Relaxed structures from a DFT study of an N vacancy near the interface of Al2O3 on Al0.25Ga0.75N(0001)

They can include metastable forms and reference structures, such as a clean host or a free molecule. Learned potentials proposed many of the starting structures, and made any amorphous part.

A periodic cell (Al71Ga56H4N74O79, charge -2, net moment 1 μB), relaxed in r2SCAN:
284
Lattice="11.4785 0 0 -0.4415 11.47 0 -0.3357 -0.4538 23.5157" pbc="T T T"
N 5.584 3.18 0.007
N 0.8 10.091 0.042
N 8.726 2.399 0.139
N 2.532 4.003 0.104
N 10.95 4.799 0.099
N 7.847 5.497 0.058
N 0.357 1.684 0.173
N 4.717 6.294 0.19
N 6.928 8.594 0.179
N 3.96 9.328 0.244
N 6.547 0.161 0.297
N 1.742 7.088 0.262
N 10.044 7.848 0.316
N 9.119 10.921 0.318
Al 5.186 1.458 0.709
Ga 2.184 2.179 0.71
Ga 10.481 3.008 0.748
Ga 7.354 3.72 0.69
Ga 2.568 10.619 0.745
Ga 4.328 4.465 0.755
Ga 1.221 5.261 0.795
Ga 9.575 6.003 0.812
Ga 6.542 6.764 0.786
Al 3.492 7.573 0.844
Ga 10.962 11.344 0.804
Al 8.291 0.72 0.88
Ga 0.359 8.355 0.851
Ga 8.674 9.095 0.906
Al 5.673 9.837 0.861
N 5.193 1.396 2.632
N 2.165 2.165 2.662
N 10.523 2.972 2.689
N 7.403 3.727 2.677
N 4.328 4.489 2.696
N 1.235 5.311 2.732
N 6.523 6.799 2.735
N 3.401 7.554 2.724
N 5.667 9.892 2.74
N 2.552 10.655 2.686
N 10.957 11.376 2.735
N 8.251 0.682 2.751
N 9.611 6.018 2.758
N 0.395 8.309 2.785
N 8.73 9.096 2.817
Al 6.51 0.186 3.341
Al 3.461 0.923 3.302
Ga 5.639 3.191 3.321
Ga 2.553 3.975 3.323
Ga 3.87 9.363 3.35
Ga 0.388 1.706 3.368
Ga 8.744 2.477 3.358
Ga 10.954 4.747 3.383
Ga 7.834 5.501 3.367
Ga 4.75 6.273 3.365
Al 1.684 7.044 3.377
Ga 10.074 7.808 3.394
Ga 6.957 8.58 3.416
Ga 0.813 10.122 3.399
Ga 9.18 10.9 3.409
N 6.546 0.17 5.231
N 3.47 0.842 5.159
N 2.549 4.007 5.229
N 0.332 1.738 5.294
N 8.786 2.48 5.305
N 5.644 3.212 5.269
N 10.926 4.71 5.33
N 7.813 5.543 5.314
N 4.797 6.302 5.316
N 1.661 7.044 5.267
N 10.04 7.84 5.338
N 3.849 9.368 5.29
N 0.831 10.136 5.336
N 7 8.556 5.362
N 9.197 10.844 5.356
Ga 8.298 0.683 5.932
Ga 5.171 1.415 5.894
Ga 7.408 3.726 5.926
Ga 4.287 4.481 5.91
Ga 9.613 6.022 5.934
Al 6.526 6.797 5.921
Ga 3.427 7.571 5.923
Ga 0.356 8.341 5.949
Al 8.747 9.095 5.942
Ga 5.635 9.868 5.914
Al 2.568 10.642 5.911
Ga -0.052 -0.033 5.986
Al 10.523 2.954 5.955
Ga 1.235 5.241 5.95
Ga 2.183 2.194 6.084
N 5.19 1.424 7.838
N 10.43 2.919 7.849
N 4.17 4.435 7.85
N 6.508 6.791 7.806
N 8.761 9.115 7.834
N 2.579 10.584 7.806
N -0.005 0.052 7.946
N 8.292 0.702 7.887
N 7.403 3.702 7.877
N 1.224 5.27 7.912
N 9.609 6.016 7.875
N 3.43 7.614 7.875
N 0.341 8.352 7.897
N 5.588 9.863 7.86
Ga 3.287 1.021 8.392
Ga 5.576 3.219 8.436
Ga 4.711 6.245 8.415
Ga 6.96 8.612 8.436
Ga 6.502 0.185 8.498
Al 8.721 2.451 8.466
Al 2.37 3.802 8.51
Ga 10.917 4.698 8.507
Ga 7.83 5.517 8.468
Ga 1.666 7.061 8.507
Ga 10.06 7.798 8.506
Al 3.853 9.379 8.47
Ga 0.823 10.147 8.54
Ga 9.237 10.925 8.501
Al 0.405 1.862 8.641
N 4.763 6.276 10.339
N 8.751 2.466 10.359
N 5.595 3.267 10.386
N 7.802 5.536 10.425
N 6.927 8.69 10.375
N 3.847 9.399 10.373
N 9.202 10.871 10.444
N 6.466 0.191 10.463
N 3.392 0.861 10.501
N 2.668 4.024 10.456
N 10.855 4.693 10.498
N 1.674 7.025 10.498
N 10.053 7.759 10.46
N 0.839 10.053 10.518
N 0.219 1.643 10.619
Ga 2.062 2.215 10.896
Ga 7.388 3.712 10.915
Ga 1.222 5.186 10.91
Ga 6.49 6.863 10.947
Ga 5.113 1.499 11.01
Al 4.38 4.563 10.997
Ga 3.479 7.586 10.968
Ga 8.735 9.105 10.982
Al 5.583 9.904 10.985
Ga 8.275 0.674 11.062
Al 10.425 2.929 11.076
Ga 0.333 8.267 11.139
Al 2.55 10.604 11.109
Ga -0.085 -0.184 11.214
Ga 9.532 6.008 11.171
H 8.301 0.674 12.6
O 6.568 7.342 12.726
O 5.321 9.896 12.732
O 7.356 3.397 12.769
O 4.759 4.77 12.768
O 1.095 4.962 12.758
O 3.844 7.464 12.786
O 9.038 8.975 12.82
O 4.788 2.014 12.866
O 10.396 2.988 12.909
O 2.574 10.761 12.925
O 1.902 2.38 12.979
O 8.982 6.13 13.02
O -0.263 10.702 13.021
O 0.213 7.881 13.058
Al 8.123 7.664 13.542
Al 0.572 3.445 13.62
Al 5.708 3.397 13.623
Al 5.289 8.284 13.687
Al 8.768 2.881 13.772
Al 3.97 6.021 13.81
Al 0.813 6.37 13.784
Al 4.157 10.734 13.831
Al 3.352 2.149 13.949
Al 10.549 9.191 13.935
Al 1.142 11.151 14.176
O 8.694 1.302 14.635
O -0.397 5.512 14.698
O 2.382 6.162 14.672
O 5.56 0.379 14.826
O 4.144 3.532 14.845
Al 9.309 5.745 14.798
O 6.937 8.566 14.76
O 5.079 6.771 14.928
O 4.218 9.299 14.868
O 3.12 0.69 14.996
O 0.447 0.822 15.047
O 9.532 7.647 15.009
O 6.695 2.921 15.099
O 9.038 3.985 15.082
O 0.762 9.669 15.149
O 9.472 10.206 15.121
Al 10.174 0.455 15.243
Al 7.048 1.091 15.435
O 0.797 3.38 15.382
O 7.505 5.859 15.546
Al 7.999 9.542 15.833
Al 6.485 7.242 16.008
Al 7.501 4.147 16.197
Al 4.51 0.752 16.347
Al -0.151 4.757 16.332
Al 2.327 6.33 16.442
O 7.27 11.014 16.409
Al 0.544 1.943 16.542
Al 4.356 3.86 16.581
Al 4.006 9.021 16.554
O 10.311 1.273 16.779
O 2.492 8.085 16.753
Al 0.984 9.128 16.787
O 9.714 5.725 16.872
Al 9.611 7.5 16.924
O 6.147 1.341 17.042
O 0.751 6.073 17.007
O 7.955 8.195 17.007
O 3.817 2.268 17.137
O 5.932 4.418 17.241
O 5.291 7.947 17.224
O 3.286 5.115 17.295
O 10.805 8.775 17.313
O 3.948 10.656 17.295
O -0.227 3.408 17.548
O 8.485 3.7 17.682
Al 7.163 0.29 17.928
Al 9.612 2.383 17.948
O 1.498 1.327 17.983
O 1.577 9.817 18.369
Al 9.07 5.253 18.571
O 8.485 1.109 18.651
Al 3.279 2.243 18.819
O 9.72 7.162 18.908
Al 5.066 7.583 18.945
Al 10.265 9.188 18.999
Al 1.514 -0.076 19.095
Al 5.89 4.548 19.06
O 5.899 10.707 19.084
O 2.103 3.594 19.2
Al 2.927 5.222 19.238
O 8.675 10.028 19.203
Al 4.081 10.575 19.205
O -0.635 10.913 19.186
Al 0.273 3.368 19.325
O 4.651 5.921 19.309
O 3.747 8.736 19.263
O 1.708 6.571 19.394
O 3.398 0.531 19.46
O 10.558 2.059 19.481
O 4.789 3.193 19.531
O 10.639 4.852 19.495
Al 1.956 8.373 19.53
Al 9.844 0.386 19.557
O 7.525 5.134 19.578
Al -0.168 6.579 19.683
Al 7.104 9.6 19.712
O 6.501 8.005 19.797
O 0.139 8.435 19.957
O 1.582 -0.337 21.011
O 6.716 1.994 21.198
O 0.544 3.53 21.206
O 3.048 5.031 21.167
O 3.989 10.536 21.179
O 9.287 0.524 21.283
O 2.06 8.603 21.347
O 3.397 2.203 21.41
Al 5.228 2.85 21.427
O 5.794 4.679 21.41
Al 3.182 0.378 21.544
O 8.931 3.767 21.46
Al 7.588 5.047 21.522
O 10.826 6.292 21.452
O 7.226 9.676 21.484
O 8.02 6.843 21.599
O 4.826 7.56 21.584
O 10.01 9.195 21.593
Al 0.476 9.521 21.62
Al 2.235 3.555 21.748
Al 10.591 4.469 21.707
Al 8.331 2.037 21.764
Al 4.468 5.813 21.844
Al 6.627 7.991 21.756
Al 3.681 8.928 21.902
Al 9.631 7.458 22.006
Al 8.74 10.392 22.02
H 0.01 1.205 22.668
H 6.248 -0.32 22.788
H 1.371 6.662 22.757
N 3.164 0.43 23.51

A periodic cell (Al71Ga56H4N74O79, charge -1), relaxed in r2SCAN:
284
Lattice="11.4785 0 0 -0.4415 11.47 0 -0.3357 -0.4538 23.5157" pbc="T T T"
N 3.506 0.873 0.002
N 5.589 3.174 0.021
N 0.802 10.078 0.049
N 8.737 2.391 0.149
N 2.537 3.99 0.115
N 10.96 4.786 0.119
N 7.853 5.487 0.065
N 0.366 1.673 0.188
N 4.722 6.277 0.202
N 6.934 8.581 0.181
N 3.965 9.312 0.242
N 6.557 0.149 0.295
N 1.745 7.068 0.277
N 10.049 7.834 0.323
N 9.128 10.911 0.323
Al 5.199 1.447 0.701
Ga 2.193 2.167 0.715
Ga 7.361 3.711 0.69
Ga 2.573 10.601 0.735
Ga 10.491 2.994 0.76
Ga 4.329 4.45 0.769
Ga 1.233 5.24 0.818
Ga 9.58 5.991 0.816
Ga 6.548 6.753 0.786
Al 3.497 7.559 0.846
Ga 10.969 11.333 0.809
Al 8.3 0.709 0.878
Ga 0.364 8.34 0.852
Ga 8.679 9.084 0.904
Al 5.679 9.825 0.854
N 5.212 1.383 2.627
N 2.178 2.143 2.679
N 10.539 2.953 2.712
N 7.412 3.716 2.684
N 4.32 4.469 2.724
N 6.528 6.784 2.74
N 3.408 7.534 2.729
N 5.676 9.877 2.736
N 2.56 10.629 2.678
N 10.967 11.368 2.75
N 8.264 0.67 2.752
N 1.254 5.28 2.766
N 9.621 6.002 2.766
N 0.403 8.289 2.791
N 8.738 9.084 2.82
Al 6.526 0.169 3.329
Al 3.486 0.891 3.268
Ga 5.649 3.179 3.317
Ga 3.882 9.342 3.337
Ga 0.405 1.69 3.384
Ga 8.752 2.463 3.358
Ga 2.558 3.936 3.367
Ga 10.961 4.734 3.392
Ga 7.841 5.49 3.367
Ga 4.757 6.257 3.366
Al 1.693 7.025 3.381
Ga 10.08 7.795 3.392
Ga 6.964 8.566 3.411
Ga 0.82 10.104 3.392
Ga 9.188 10.886 3.407
N 3.523 0.786 5.12
N 6.57 0.153 5.223
N 0.38 1.73 5.345
N 8.804 2.469 5.311
N 5.654 3.204 5.27
N 2.542 3.914 5.318
N 10.933 4.7 5.345
N 7.819 5.535 5.317
N 4.797 6.276 5.324
N 1.671 7.015 5.276
N 10.044 7.831 5.339
N 3.864 9.338 5.281
N 0.838 10.119 5.333
N 7.007 8.543 5.36
N 9.211 10.838 5.359
Ga 8.312 0.672 5.931
Ga 5.215 1.401 5.865
Ga 7.422 3.721 5.921
Ga 4.297 4.465 5.925
Ga 9.614 6.018 5.935
Al 6.529 6.788 5.918
Ga 3.436 7.552 5.923
Ga 0.359 8.322 5.943
Al 8.752 9.087 5.939
Ga 5.646 9.854 5.904
Al 2.583 10.596 5.886
Ga -0.045 -0.055 5.997
Ga 2.26 2.049 6.027
Al 10.532 2.949 5.962
Ga 1.235 5.223 5.962
N 5.195 1.443 7.813
N 6.505 6.799 7.805
N 8.758 9.123 7.834
N 5.586 9.872 7.849
N 2.571 10.577 7.784
N 8.288 0.711 7.887
N 10.435 2.937 7.859
N 7.404 3.712 7.874
N 4.161 4.448 7.869
N 1.213 5.278 7.929
N 9.601 6.029 7.877
N 3.427 7.62 7.875
N 0.334 8.354 7.891
N -0.012 0.06 7.959
Ga 3.299 1.022 8.228
Ga 5.583 3.237 8.43
Ga 4.716 6.266 8.424
Ga 6.958 8.622 8.435
Ga 6.496 0.19 8.488
Al 8.714 2.46 8.468
Ga 10.895 4.726 8.522
Ga 7.824 5.529 8.473
Ga 1.662 7.082 8.511
Ga 10.052 7.809 8.512
Al 3.855 9.385 8.459
Ga 0.811 10.143 8.531
Ga 9.223 10.927 8.509
Al 2.387 3.92 8.598
Al 0.341 1.868 8.67
N 3.313 0.939 10.336
N 4.753 6.304 10.345
N 6.428 0.219 10.448
N 8.741 2.48 10.359
N 5.58 3.297 10.372
N 7.791 5.553 10.426
N 6.918 8.713 10.371
N 3.835 9.436 10.357
N 2.654 4.061 10.494
N 10.845 4.712 10.505
N 1.666 7.055 10.496
N 10.044 7.777 10.463
N 0.821 10.073 10.502
N 9.184 10.894 10.452
N 0.211 1.672 10.615
Ga 5.063 1.53 10.95
Ga 7.376 3.729 10.917
Ga 1.199 5.231 10.933
Ga 2.033 2.265 10.965
Al 4.379 4.595 11.014
Ga 6.485 6.886 10.954
Ga 3.471 7.622 10.971
Ga 8.724 9.122 10.993
Al 5.571 9.927 10.98
Al 2.53 10.659 11.045
Ga 8.244 0.694 11.065
Al 10.405 2.951 11.091
Ga 0.323 8.29 11.148
Ga -0.1 -0.171 11.213
Ga 9.518 6.028 11.181
H 8.252 0.675 12.601
O 6.57 7.365 12.727
O 5.318 9.923 12.724
O 4.735 2.019 12.813
O 7.331 3.392 12.758
O 4.754 4.786 12.779
O 1.097 4.986 12.762
O 3.846 7.497 12.781
O 9.041 8.982 12.824
O 10.377 3.002 12.913
O 2.582 10.841 12.855
O 1.871 2.404 12.975
O 8.976 6.134 13.022
O -0.263 10.713 13.01
O 0.211 7.89 13.059
Al 5.685 3.383 13.617
Al 0.537 3.495 13.646
Al 8.126 7.672 13.552
Al 5.295 8.318 13.689
Al 8.738 2.883 13.778
Al 3.973 6.056 13.805
Al 0.809 6.386 13.8
Al 4.145 10.769 13.812
Al 3.327 2.146 13.944
Al 10.55 9.198 13.945
Al 1.134 11.164 14.17
O 8.69 1.299 14.629
O -0.398 5.465 14.674
O 2.388 6.176 14.666
O 5.55 0.412 14.81
O 4.145 3.501 14.838
Al 9.307 5.742 14.805
O 6.942 8.582 14.761
O 5.079 6.804 14.925
O 4.208 9.333 14.852
O 3.111 0.674 14.976
O 0.442 0.828 15.047
O 9.549 7.642 15.005
O 6.698 2.921 15.083
O 9.024 3.986 15.081
O 0.762 9.673 15.135
O 9.474 10.211 15.125
Al 10.17 0.462 15.248
Al 7.046 1.094 15.435
O 0.818 3.38 15.394
O 7.501 5.867 15.544
Al 8.001 9.554 15.842
Al 6.49 7.255 16.01
Al 7.492 4.15 16.193
Al 4.51 0.756 16.346
Al -0.144 4.761 16.34
Al 2.336 6.342 16.438
O 7.263 11.022 16.41
Al 4.011 9.034 16.541
Al 0.544 1.944 16.551
Al 4.346 3.853 16.576
O 2.5 8.097 16.741
O 10.308 1.281 16.782
Al 0.987 9.132 16.781
O 9.718 5.723 16.86
Al 9.62 7.5 16.925
O 6.145 1.348 17.039
O 0.744 6.107 16.967
O 7.963 8.197 17.001
O 3.806 2.263 17.132
O 5.923 4.411 17.231
O 5.294 7.961 17.221
O 3.276 5.111 17.286
O 10.806 8.784 17.308
O 3.949 10.663 17.293
O -0.222 3.413 17.552
O 8.482 3.704 17.677
Al 7.157 0.297 17.933
O 1.499 1.325 17.989
Al 9.607 2.387 17.953
O 1.577 9.815 18.368
Al 9.071 5.254 18.568
O 8.482 1.111 18.655
Al 3.272 2.237 18.816
O 9.722 7.157 18.899
Al 5.066 7.582 18.941
Al 10.268 9.192 18.995
Al 1.515 -0.08 19.1
Al 5.888 4.543 19.052
O 5.897 10.708 19.086
O 2.103 3.592 19.204
Al 2.927 5.22 19.241
O 8.676 10.027 19.207
Al 4.08 10.571 19.207
O -0.635 10.915 19.189
Al 0.272 3.369 19.332
O 4.65 5.917 19.298
O 3.746 8.732 19.268
O 1.703 6.565 19.382
O 3.397 0.528 19.466
O 10.555 2.061 19.484
O 4.79 3.186 19.529
O 10.64 4.853 19.493
Al 1.954 8.369 19.528
Al 9.843 0.387 19.56
O 7.524 5.127 19.576
Al -0.171 6.576 19.688
Al 7.103 9.601 19.715
O 6.499 8.005 19.797
O 0.136 8.432 19.956
O 1.583 -0.345 21.018
O 6.721 1.993 21.211
O 0.547 3.527 21.214
O 3.049 5.029 21.172
O 3.989 10.528 21.183
O 9.292 0.519 21.289
O 2.058 8.59 21.348
O 3.403 2.199 21.421
Al 5.23 2.846 21.422
O 5.795 4.672 21.416
Al 3.184 0.371 21.545
O 8.938 3.764 21.47
Al 7.591 5.039 21.518
O 10.83 6.284 21.46
O 7.23 9.669 21.489
O 8.023 6.833 21.6
O 4.829 7.546 21.589
O 10.014 9.185 21.602
Al 0.476 9.511 21.622
Al 10.597 4.463 21.723
Al 8.339 2.032 21.77
Al 2.239 3.55 21.753
Al 6.63 7.981 21.751
Al 4.471 5.803 21.854
Al 3.682 8.915 21.896
Al 9.633 7.449 22.012
Al 8.745 10.385 22.021
H 0.017 1.196 22.682
H 6.261 -0.334 22.786
H 1.37 6.63 22.772

A periodic cell (Al71Ga56H4N74O79, charge -4, net moment 1 μB), relaxed in r2SCAN:
284
Lattice="11.4785 0 0 -0.4415 11.47 0 -0.3357 -0.4538 23.5157" pbc="T T T"
N 7.84 5.504 0.042
N 0.8 10.103 0.035
N 8.715 2.404 0.129
N 2.527 4.012 0.097
N 10.943 4.811 0.089
N 0.351 1.696 0.164
N 4.71 6.307 0.176
N 1.74 7.102 0.249
N 6.916 8.608 0.173
N 3.954 9.341 0.246
N 6.535 0.174 0.303
N 10.039 7.86 0.31
N 9.108 10.934 0.317
Al 5.172 1.469 0.72
Ga 2.176 2.186 0.708
Ga 10.473 3.018 0.738
Ga 7.347 3.729 0.689
Ga 4.326 4.476 0.745
Ga 1.214 5.277 0.782
Ga 9.568 6.014 0.81
Ga 6.537 6.774 0.781
Al 3.485 7.585 0.841
Ga 0.356 8.369 0.849
Ga 2.56 10.637 0.761
Ga 10.958 11.356 0.8
Al 8.279 0.731 0.882
Ga 8.666 9.105 0.906
Al 5.665 9.85 0.866
N 5.167 1.407 2.649
N 2.152 2.186 2.661
N 10.509 2.987 2.678
N 7.392 3.737 2.675
N 4.331 4.506 2.681
N 1.219 5.337 2.714
N 6.518 6.814 2.729
N 3.393 7.573 2.721
N 5.657 9.908 2.744
N 2.547 10.687 2.707
N 10.945 11.385 2.732
N 8.232 0.696 2.753
N 9.601 6.031 2.755
N 0.389 8.326 2.783
N 8.721 9.107 2.816
Al 3.433 0.957 3.346
Ga 5.63 3.203 3.327
Ga 2.547 4.008 3.289
Al 6.492 0.201 3.352
Ga 0.371 1.719 3.354
Ga 8.736 2.49 3.361
Ga 10.946 4.758 3.376
Ga 7.824 5.512 3.367
Ga 4.745 6.29 3.36
Al 1.676 7.061 3.374
Ga 10.068 7.82 3.394
Ga 6.948 8.593 3.418
Ga 3.859 9.382 3.359
Ga 0.805 10.137 3.404
Ga 9.167 10.911 3.407
N 6.516 0.189 5.246
N 3.401 0.911 5.227
N 2.559 4.078 5.178
N 0.299 1.742 5.272
N 8.777 2.487 5.312
N 5.636 3.216 5.277
N 10.924 4.715 5.33
N 7.806 5.549 5.318
N 4.799 6.33 5.312
N 1.656 7.069 5.264
N 10.034 7.848 5.341
N 3.835 9.401 5.302
N 0.825 10.149 5.344
N 6.992 8.569 5.367
N 9.177 10.849 5.356
Ga 8.281 0.69 5.935
Ga 5.132 1.431 5.931
Ga 7.4 3.73 5.93
Ga 4.292 4.506 5.889
Ga 1.234 5.265 5.939
Ga 9.609 6.026 5.93
Al 6.526 6.809 5.921
Ga 3.423 7.593 5.924
Al 8.739 9.099 5.943
Ga 5.626 9.88 5.926
Al 2.551 10.676 5.942
Ga -0.069 -0.03 5.97
Al 10.515 2.957 5.955
Ga 0.351 8.354 5.951
Ga 2.087 2.331 6.096
N 4.21 4.441 7.832
N 6.519 6.79 7.809
N 8.761 9.105 7.838
N 2.584 10.581 7.833
N -0.015 0.008 7.932
N 8.283 0.698 7.895
N 5.139 1.415 7.88
N 10.47 2.889 7.857
N 7.418 3.687 7.887
N 1.245 5.254 7.909
N 9.618 6.002 7.875
N 3.436 7.613 7.88
N 0.347 8.336 7.904
N 5.588 9.862 7.878
Ga 5.585 3.202 8.442
Al 2.437 3.768 8.398
Ga 4.724 6.245 8.406
Ga 6.964 8.607 8.439
Ga 6.487 0.188 8.509
Al 8.745 2.438 8.465
Ga 10.933 4.685 8.492
Ga 7.838 5.508 8.465
Ga 1.675 7.046 8.506
Ga 10.064 7.787 8.503
Al 3.854 9.373 8.482
Ga 0.831 10.13 8.544
Ga 9.231 10.911 8.492
Ga 3.227 0.997 8.573
Al 0.471 1.771 8.591
N 4.77 6.249 10.337
N 8.774 2.452 10.36
N 5.611 3.24 10.399
N 2.666 3.959 10.395
N 7.816 5.522 10.427
N 6.939 8.674 10.384
N 3.865 9.371 10.391
N 9.226 10.859 10.446
N 6.496 0.173 10.483
N 10.873 4.675 10.488
N 1.688 6.999 10.502
N 10.063 7.744 10.463
N 0.863 10.031 10.532
N 3.452 0.801 10.65
N 0.266 1.642 10.588
Ga 2.112 2.162 10.938
Ga 7.406 3.699 10.911
Ga 1.245 5.15 10.878
Ga 6.499 6.843 10.944
Al 4.375 4.53 10.972
Ga 3.492 7.556 10.97
Ga 8.751 9.091 10.979
Al 5.598 9.886 10.991
Ga 8.303 0.661 11.058
Ga 5.16 1.474 11.063
Al 10.456 2.913 11.051
Ga 0.346 8.243 11.137
Ga -0.056 -0.195 11.199
Ga 9.549 5.989 11.165
Al 2.571 10.549 11.165
H 8.343 0.689 12.597
O 4.753 4.754 12.749
O 1.125 4.947 12.741
O 6.577 7.314 12.729
O 5.338 9.87 12.743
O 7.368 3.39 12.774
O 3.856 7.443 12.794
O 9.044 8.963 12.825
O 4.811 2.02 12.911
O 10.418 2.966 12.897
O 1.917 2.376 12.991
O 8.989 6.113 13.025
O -0.258 10.703 13.022
O 2.575 10.695 12.986
O 0.219 7.873 13.069
Al 8.134 7.645 13.538
Al 0.582 3.447 13.616
Al 5.721 3.41 13.625
Al 5.3 8.25 13.69
Al 8.789 2.865 13.754
Al 3.971 5.99 13.811
Al 0.82 6.354 13.768
Al 4.176 10.695 13.843
Al 10.558 9.183 13.932
Al 3.363 2.163 13.972
Al 1.146 11.143 14.185
O 8.688 1.295 14.636
O -0.388 5.473 14.673
O 2.383 6.153 14.669
O 5.555 0.358 14.835
Al 9.317 5.727 14.798
O 6.945 8.543 14.759
O 4.138 3.572 14.852
O 5.088 6.737 14.929
O 4.243 9.268 14.883
O 3.11 0.714 15.021
O 0.442 0.815 15.042
O 9.546 7.631 15.01
O 6.679 2.916 15.11
O 9.038 3.964 15.074
O 9.47 10.196 15.119
Al 10.172 0.445 15.238
O 0.754 9.666 15.155
Al 7.041 1.086 15.433
O 0.816 3.369 15.379
O 7.512 5.843 15.545
Al 7.999 9.528 15.831
Al 6.49 7.222 16.011
Al 7.501 4.135 16.197
Al -0.14 4.746 16.322
Al 4.502 0.751 16.354
Al 2.33 6.331 16.435
O 7.268 11.001 16.403
Al 0.549 1.932 16.534
Al 4.362 3.871 16.59
Al 4.011 9.013 16.569
O 2.492 8.084 16.747
O 10.31 1.269 16.769
Al 0.983 9.124 16.788
O 9.723 5.712 16.853
Al 9.619 7.49 16.92
O 6.148 1.331 17.042
O 0.75 6.075 16.984
O 7.96 8.179 17
O 3.826 2.277 17.142
O 5.297 7.933 17.223
O 5.938 4.421 17.25
O 3.286 5.124 17.295
O 10.802 8.775 17.308
O 3.949 10.653 17.293
O -0.224 3.401 17.535
O 8.489 3.696 17.676
Al 7.169 0.28 17.923
Al 9.617 2.381 17.939
O 1.496 1.314 17.964
O 1.575 9.817 18.362
O 8.489 1.108 18.636
Al 9.073 5.252 18.562
Al 3.295 2.251 18.83
O 9.719 7.154 18.887
Al 5.068 7.583 18.949
Al 10.264 9.191 18.995
Al 1.516 -0.073 19.088
Al 5.893 4.554 19.076
O 5.9 10.705 19.08
O 2.101 3.596 19.177
Al 2.926 5.224 19.236
O 3.745 8.737 19.237
O 8.67 10.028 19.175
Al 4.082 10.576 19.208
O -0.637 10.914 19.175
Al 0.275 3.372 19.318
O 4.649 5.924 19.305
O 3.402 0.533 19.442
O 1.706 6.572 19.38
O 10.562 2.058 19.469
O 4.79 3.196 19.526
O 10.644 4.855 19.467
Al 1.955 8.375 19.526
Al 9.845 0.388 19.552
O 7.532 5.142 19.568
Al -0.171 6.578 19.677
Al 7.108 9.602 19.712
O 6.504 8.009 19.79
O 0.137 8.432 19.944
O 1.586 -0.335 20.994
O 6.714 1.999 21.176
O 0.541 3.544 21.189
O 3.048 5.029 21.151
O 3.984 10.537 21.166
O 9.278 0.526 21.267
O 2.061 8.609 21.335
O 3.387 2.207 21.388
Al 5.227 2.849 21.434
O 8.93 3.77 21.443
O 5.793 4.684 21.387
O 10.814 6.293 21.435
Al 3.178 0.383 21.548
Al 7.59 5.057 21.524
O 7.229 9.683 21.477
O 8.016 6.854 21.589
O 4.817 7.57 21.565
O 10.007 9.204 21.575
Al 0.475 9.529 21.623
Al 2.228 3.558 21.748
Al 10.586 4.472 21.711
Al 8.325 2.041 21.759
Al 4.464 5.82 21.836
Al 6.621 8 21.76
Al 3.676 8.937 21.911
Al 9.628 7.466 22.005
Al 8.741 10.403 22.024
H 0.006 1.214 22.657
H 1.372 6.681 22.744
H 6.231 -0.301 22.794
N 3.163 0.438 23.502
N 5.242 2.729 23.507
